Relaxed structures: I-42d AgAlTe2(101) on F-43m CdTe(100)

2 cells of AgAlTe2(101) on 4 of CdTe(100), with [010] along [001]; the film is strained by +3.0% and −4.0% in the plane and +0.1% along its normal. The learned potential PET-MAD placed the film on the substrate, for up to three pairs of terminations. DFT then relaxed up to 6 Å on each side of the interface, with the rest of the substrate held and the rest of the film rigid, and the same atoms of each slab alone.

The interface (16 Ag, 16 Al, 28 Cd and 60 Te atoms), relaxed in r2SCAN+rVV10:
120
Lattice="4.6152 4.6152 0 -9.2304 9.2304 0 0 0 60.48" pbc="T T F"
Te -0.024 2.299 7.535
Te -4.64 6.915 7.535
Cd 0.002 0.595 9.605
Cd 0.013 4.02 9.596
Cd -4.614 5.21 9.605
Cd -4.602 8.635 9.596
Te -2.304 4.622 11.119
Te 2.309 4.622 11.131
Te -6.919 9.237 11.119
Te -2.306 9.238 11.131
Cd -2.283 6.926 12.775
Cd 2.286 6.935 12.776
Cd -6.899 11.541 12.775
Cd -2.329 11.551 12.776
Te 0 2.308 14.397
Te -4.615 6.923 14.397
Te 0 6.923 14.397
Te -4.615 11.538 14.397
Cd 0 0 16.029
Cd -4.615 4.615 16.029
Cd 0 4.615 16.029
Cd -4.615 9.23 16.029
Te -2.308 4.615 17.66
Te 2.308 4.615 17.66
Te -6.923 9.23 17.66
Te -2.308 9.23 17.66
Cd -2.308 2.308 19.292
Cd 2.308 2.308 19.292
Cd -6.923 6.923 19.292
Cd -2.308 6.923 19.292
Te 0 2.308 20.924
Te -4.615 6.923 20.924
Te 0 6.923 20.924
Te -4.615 11.538 20.924
Cd 0 0 22.555
Cd -4.615 4.615 22.555
Cd 0 4.615 22.555
Cd -4.615 9.23 22.555
Te -2.308 4.615 24.187
Te 2.308 4.615 24.187
Te -6.923 9.23 24.187
Te -2.308 9.23 24.187
Cd 2.24 6.945 25.739
Cd -6.751 11.548 25.755
Cd -2.217 6.979 25.923
Cd -2.373 11.523 25.873
Te 0.031 2.317 27.307
Te 0.139 6.713 27.491
Te -4.661 10.967 27.454
Te -4.719 7.059 27.622
Cd -4.477 13.561 28.154
Cd -3.998 4.534 28.662
Cd -0.002 3.628 29.757
Te -1.84 5.644 30.171
Cd -5.676 7.534 30.337
Te -8.117 8.843 30.745
Te -0.767 9.6 31.634
Te 1.622 3.353 32.015
Al -5.029 12.034 32.296
Al -2.852 4.925 32.429
Te -4.775 9.404 32.652
Te 2.166 6.998 32.751
Al -2.383 9.035 33.65
Al -0.036 2.11 33.7
Te -2.107 6.534 34.352
Te -4.396 13.434 34.442
Ag -6.263 8.658 34.906
Ag 0.644 6.307 34.951
Te -1.741 10.52 35.713
Te 0.559 3.604 35.774
Ag 3.201 3.399 36.526
Ag -3.688 5.708 36.49
Te 1.291 7.688 37.286
Te -5.632 9.996 37.286
Al -0.788 2.881 37.87
Al -3.095 9.804 37.87
Te 4.175 5.006 38.57
Te -2.747 7.314 38.57
Al -0.263 6.976 39.279
Al -7.186 9.284 39.279
Te -0.089 4.439 39.868
Te -2.396 11.362 39.868
Ag 2.558 4.197 40.674
Ag -4.365 6.504 40.674
Te 0.333 8.431 41.377
Te -6.59 10.738 41.377
Ag -1.594 3.708 42.081
Ag -3.902 10.63 42.081
Te 3.296 5.683 42.899
Te -3.627 7.99 42.899
Al -1.09 7.798 43.483
Al -8.013 10.106 43.483
Te -0.742 5.308 44.183
Te -3.05 12.231 44.183
Al 1.742 4.971 44.892
Al -5.181 7.278 44.892
Te 1.917 2.434 45.481
Te -0.391 9.357 45.481
Ag -2.359 4.499 46.287
Ag -4.667 11.422 46.287
Te 2.338 6.425 46.99
Te -4.585 8.733 46.99
Ag 0.411 1.702 47.694
Ag -1.897 8.625 47.694
Te -1.612 5.981 48.527
Te -3.919 12.904 48.527
Al 0.922 5.765 49.087
Al -6.001 8.073 49.087
Te 1.334 3.271 49.814
Te -0.973 10.193 49.814
Al -3.092 5.293 50.604
Al -5.4 12.216 50.604
Te 1.889 7.305 50.983
Te -5.034 9.613 50.983
Ag -0.154 1.657 51.466
Ag -2.462 8.58 51.466
Ag -0.387 6.686 52.148
Ag -7.31 8.993 52.148
Te -2.848 6.318 52.957
Te -5.156 13.241 52.957

The strained slab of I-42d AgAlTe2(101) alone (16 Ag, 16 Al and 32 Te atoms), relaxed in r2SCAN+rVV10:
64
Lattice="4.6152 4.6152 0 -9.2304 9.2304 0 0 0 34.56" pbc="T T F"
Te 1.47 3.055 6.671
Te -0.838 9.982 6.672
Te 2.066 7.01 7.649
Te -4.857 9.316 7.647
Al -3.314 4.822 7.906
Al -5.621 11.744 7.905
Al -0.1 2.212 8.542
Al -2.409 9.136 8.543
Te -2 6.586 9.219
Te -4.306 13.508 9.218
Ag 0.705 6.227 9.947
Ag -6.217 8.534 9.947
Te 0.605 3.544 10.702
Te -1.701 10.467 10.702
Ag 3.326 3.429 11.338
Ag -3.596 5.737 11.338
Te 1.292 7.707 12.219
Te -5.631 10.015 12.219
Al -0.786 2.9 12.802
Al -3.094 9.823 12.802
Te 4.177 5.025 13.503
Te -2.746 7.333 13.503
Al -0.262 6.995 14.211
Al -7.184 9.303 14.211
Te -0.087 4.458 14.8
Te -2.395 11.381 14.8
Ag 2.56 4.216 15.606
Ag -4.363 6.523 15.606
Te 0.334 8.45 16.309
Te -6.589 10.757 16.309
Ag -1.593 3.727 17.013
Ag -3.901 10.65 17.013
Te 3.298 5.702 17.831
Te -3.625 8.01 17.831
Al -1.089 7.817 18.415
Al -8.011 10.125 18.415
Te -0.741 5.327 19.115
Te -3.048 12.25 19.115
Al 1.744 4.99 19.824
Al -5.179 7.297 19.824
Te 1.918 2.453 20.413
Te -0.39 9.376 20.413
Ag -2.358 4.518 21.219
Ag -4.666 11.441 21.219
Te 2.34 6.444 21.922
Te -4.583 8.752 21.922
Ag 0.412 1.722 22.626
Ag -1.895 8.644 22.626
Te -1.61 6 23.459
Te -3.918 12.923 23.459
Al 0.923 5.784 24.019
Al -6 8.092 24.019
Te 1.336 3.29 24.746
Te -5.587 5.597 24.746
Al -3.091 5.312 25.536
Al -5.398 12.235 25.536
Te 1.89 7.324 25.915
Te -5.033 9.632 25.915
Ag -0.153 1.677 26.398
Ag -2.46 8.599 26.398
Ag -0.385 6.705 27.08
Ag -7.308 9.012 27.08
Te -2.847 6.337 27.889
Te -5.154 13.26 27.889

The interface (16 Ag, 16 Al, 28 Cd and 60 Te atoms), relaxed in r2SCAN+rVV10:
120
Lattice="4.6152 4.6152 0 -9.2304 9.2304 0 0 0 57.6" pbc="T T F"
Te -0.323 2.311 7.119
Cd 2.305 2.304 7.083
Te -4.938 6.926 7.119
Cd -2.311 6.919 7.083
Te 0.319 6.923 7.115
Te -4.296 11.539 7.115
Cd 0 0.001 8.795
Cd -4.615 4.616 8.795
Cd 0 4.618 8.799
Cd -4.615 9.233 8.799
Te -2.309 4.63 10.445
Te 2.308 4.602 10.445
Te -6.925 9.245 10.445
Te -2.307 9.217 10.445
Cd -2.308 2.308 12.07
Cd 2.308 2.308 12.07
Cd -6.923 6.923 12.07
Cd -2.308 6.923 12.07
Te 0 2.308 13.702
Te -4.615 6.923 13.702
Te 0 6.923 13.702
Te -4.615 11.538 13.702
Cd 0 0 15.334
Cd -4.615 4.615 15.334
Cd 0 4.615 15.334
Cd -4.615 9.23 15.334
Te -2.308 4.615 16.965
Te 2.308 4.615 16.965
Te -6.923 9.23 16.965
Te -2.308 9.23 16.965
Cd -2.308 2.308 18.597
Cd 2.308 2.308 18.597
Cd -6.923 6.923 18.597
Cd -2.308 6.923 18.597
Te 0 2.308 20.229
Te -4.615 6.923 20.229
Te 0 6.923 20.229
Te -4.615 11.538 20.229
Cd 0 0 21.861
Cd -4.615 4.615 21.861
Cd 0 4.615 21.861
Cd -4.615 9.23 21.861
Te -2.3 4.595 23.475
Te 2.33 4.69 23.499
Te -2.348 9.139 23.483
Te -6.918 9.196 23.485
Cd -6.656 11.551 25.016
Cd -2.545 11.466 25.07
Cd -2.352 2.375 25.196
Cd -2.428 6.837 25.167
Te 0.204 2.29 26.579
Te -4.846 6.549 26.65
Te -0.089 7.083 26.784
Te -4.632 11.729 26.959
Cd -4.594 9.093 27.617
Cd 0.724 4.696 27.836
Ag -0.36 9.177 28.61
Ag 0.836 1.974 29.241
Te 2.924 5.473 29.546
Te -3.007 8.235 29.807
Ag -1.466 3.334 30.685
Ag -3.91 10.559 30.818
Te -3.988 4.409 31.206
Te -6.54 11.161 31.203
Al -4.174 6.981 31.734
Al 2.498 4.468 31.85
Te -0.004 4.917 32.43
Te -6.723 7.224 32.421
Al -0.311 7.455 33.118
Al -7.262 9.628 33.203
Te -0.559 0.687 33.769
Te -2.799 7.651 33.85
Ag -0.83 3.368 34.566
Ag -3.138 10.291 34.566
Te 1.096 8.066 35.269
Te -5.827 10.373 35.269
Ag 3.296 3.831 35.973
Ag -3.627 6.138 35.973
Te 0.656 4.106 36.791
Te -6.267 6.414 36.791
Al 0.464 6.643 37.375
Al -6.459 8.95 37.375
Te -2.026 6.991 38.075
Te -8.949 9.298 38.075
Al -0.056 2.552 38.784
Al -2.364 9.475 38.784
Te -2.593 2.727 39.373
Te -4.901 9.649 39.373
Ag -2.836 5.373 40.179
Ag -5.143 12.296 40.179
Te 1.398 3.148 40.882
Te -0.909 10.071 40.882
Ag 1.291 5.836 41.586
Ag -5.632 8.144 41.586
Te -1.349 6.111 42.404
Te -8.272 8.419 42.404
Al 0.766 1.725 42.988
Al -1.542 8.648 42.988
Te -1.724 2.073 43.688
Te -4.032 8.996 43.688
Al -2.062 4.558 44.397
Al -4.369 11.48 44.397
Te 2.324 2.424 44.986
Te -4.598 4.732 44.986
Ag 2.052 5.074 45.842
Ag -4.871 7.382 45.842
Te -0.668 5.19 46.496
Te -2.975 12.113 46.496
Ag -0.575 7.872 47.261
Ag -7.497 10.179 47.261
Te -0.973 1.309 47.971
Te -3.281 8.232 47.971
Al -1.376 3.858 48.655
Al -3.683 10.781 48.655
Al 2.337 4.16 49.296
Al -4.586 6.467 49.296
Te -3.824 4.04 49.556
Te -6.131 10.963 49.556
Te 0.196 4.7 50.53
Te -6.727 7.008 50.53

The strained slab of I-42d AgAlTe2(101) alone (16 Ag, 16 Al and 32 Te atoms), relaxed in r2SCAN+rVV10:
64
Lattice="4.6152 4.6152 0 -9.2304 9.2304 0 0 0 34.56" pbc="T T F"
Te 2.83 5.662 6.667
Te -4.091 7.967 6.667
Ag 0.672 1.419 7.485
Ag -1.635 8.338 7.483
Ag -1.405 3.311 8.152
Ag -3.713 10.231 8.153
Te -3.975 4.346 8.646
Te -6.284 11.269 8.649
Al 2.578 4.643 9.023
Al -4.343 6.949 9.024
Te 0.078 4.926 9.806
Te -6.844 7.233 9.807
Al -0.34 7.419 10.534
Al -7.263 9.726 10.535
Te -0.565 0.711 11.106
Te -2.872 7.634 11.107
Ag -0.838 3.364 11.93
Ag -3.146 10.286 11.93
Te 1.088 8.061 12.633
Te -5.835 10.369 12.633
Ag 3.288 3.826 13.336
Ag -3.635 6.134 13.336
Te 0.648 4.102 14.155
Te -6.275 6.409 14.155
Al 0.456 6.638 14.738
Al -6.467 8.946 14.738
Te -2.034 6.986 15.439
Te -8.957 9.294 15.439
Al -0.064 2.548 16.148
Al -2.372 9.47 16.148
Te -2.601 2.722 16.736
Te -4.909 9.645 16.736
Ag -2.844 5.369 17.542
Ag -5.151 12.292 17.542
Te 1.39 3.144 18.245
Te -0.917 10.066 18.245
Ag 1.283 5.832 18.949
Ag -5.64 8.139 18.949
Te -1.357 6.107 19.767
Te -8.28 8.415 19.767
Al 0.758 1.721 20.351
Al -1.55 8.644 20.351
Te -1.732 2.069 21.051
Te -4.04 8.992 21.051
Al -2.07 4.553 21.76
Al -4.377 11.476 21.76
Te 2.316 2.42 22.349
Te -4.607 4.727 22.349
Ag 2.044 5.07 23.206
Ag -4.879 7.378 23.206
Te -0.676 5.186 23.859
Te -2.983 12.108 23.859
Ag -0.583 7.867 24.624
Ag -7.506 10.175 24.624
Te -0.981 1.304 25.334
Te -3.289 8.227 25.334
Al -1.384 3.853 26.018
Al -3.692 10.776 26.018
Al 2.328 4.155 26.659
Al -4.594 6.463 26.659
Te -3.832 4.035 26.919
Te -6.14 10.958 26.919
Te 0.188 4.696 27.893
Te -6.735 7.003 27.893

The interface (16 Ag, 16 Al, 28 Cd and 60 Te atoms), relaxed in r2SCAN+rVV10:
120
Lattice="4.6152 4.6152 0 -9.2304 9.2304 0 0 0 57.6" pbc="T T F"
Cd 2.305 2.304 7.019
Cd -2.311 6.919 7.019
Te -0.323 2.311 7.055
Te -4.938 6.926 7.055
Te 0.319 6.923 7.051
Te -4.296 11.539 7.051
Cd 0 0.001 8.731
Cd -4.615 4.616 8.731
Cd 0 4.618 8.735
Cd -4.615 9.233 8.735
Te -2.309 4.63 10.382
Te 2.308 4.602 10.382
Te -6.925 9.245 10.382
Te -2.307 9.217 10.382
Cd -2.308 2.308 12.007
Cd 2.308 2.308 12.007
Cd -6.923 6.923 12.007
Cd -2.308 6.923 12.007
Te 0 2.308 13.639
Te -4.615 6.923 13.639
Te 0 6.923 13.639
Te -4.615 11.538 13.639
Cd 0 0 15.27
Cd -4.615 4.615 15.27
Cd 0 4.615 15.27
Cd -4.615 9.23 15.27
Te -2.308 4.615 16.902
Te 2.308 4.615 16.902
Te -6.923 9.23 16.902
Te -2.308 9.23 16.902
Cd -2.308 2.308 18.534
Cd 2.308 2.308 18.534
Cd -6.923 6.923 18.534
Cd -2.308 6.923 18.534
Te 0 2.308 20.165
Te -4.615 6.923 20.165
Te 0 6.923 20.165
Te -4.615 11.538 20.165
Cd 0 0 21.797
Cd -4.615 4.615 21.797
Cd 0 4.615 21.797
Cd -4.615 9.23 21.797
Te 2.299 4.749 23.42
Te -2.322 9.124 23.412
Te -6.912 9.213 23.38
Te -2.288 4.671 23.468
Cd -6.695 11.598 24.886
Cd -2.401 11.488 24.965
Cd -2.065 2.411 25.1
Cd -2.422 6.923 25.209
Te 0.283 2.09 26.556
Te -4.794 6.438 26.62
Te -4.598 11.717 26.733
Te 0.006 7.223 27.016
Cd -4.542 9.066 27.187
Cd 0.205 4.537 27.658
Te 3.406 5.556 29.505
Al -0.754 7.488 29.64
Te -3.195 8.351 29.698
Te -7.282 7.353 30.335
Te -0.509 4.972 30.482
Al -8.194 9.719 30.612
Al -4.829 7.04 31.248
Al 1.932 4.694 31.398
Te 0.106 9.059 31.637
Te -6.788 11.397 31.93
Ag -4.017 11.034 32.604
Ag -2.003 4.155 32.73
Te -4.158 8.346 33.431
Te 2.718 6.091 33.455
Ag -1.361 8.318 33.934
Ag 0.848 1.333 34.036
Te -1.226 5.615 34.92
Te -3.534 12.538 34.92
Al 1.311 5.423 35.504
Al -5.612 7.73 35.504
Te 1.658 2.933 36.204
Te -0.649 9.855 36.204
Al -2.78 4.902 36.913
Al -5.088 11.825 36.913
Te 2.01 6.981 37.502
Te -4.913 9.289 37.502
Ag 0.041 2.123 38.308
Ag -2.267 9.046 38.308
Te -2.184 6.357 39.011
Te -4.492 13.28 39.011
Ag 0.504 6.25 39.715
Ag -6.419 8.557 39.715
Te 0.779 3.61 40.533
Te -1.528 10.532 40.533
Al 3.316 3.417 41.117
Al -3.607 5.725 41.117
Te 1.356 7.85 41.817
Te -5.567 10.158 41.817
Al -0.775 2.897 42.526
Al -3.082 9.82 42.526
Te 4.015 4.976 43.115
Te -2.908 7.283 43.115
Ag -0.261 7.041 43.92
Ag -7.184 9.348 43.92
Te -0.179 4.352 44.624
Te -2.486 11.275 44.624
Ag 2.509 4.244 45.327
Ag -4.414 6.552 45.327
Te 0.487 8.523 46.161
Te -6.436 10.83 46.161
Al -1.595 3.692 46.721
Al -3.903 10.614 46.721
Te -1.183 1.197 47.447
Te -3.49 8.12 47.447
Al -0.994 7.835 48.237
Al -7.917 10.143 48.237
Te -0.628 5.232 48.617
Te -2.936 12.155 48.617
Ag 1.944 4.199 49.1
Ag -4.979 6.507 49.1
Ag -2.904 4.612 49.781
Ag -5.212 11.535 49.781
Te 1.558 1.937 50.591
Te -0.75 8.86 50.591
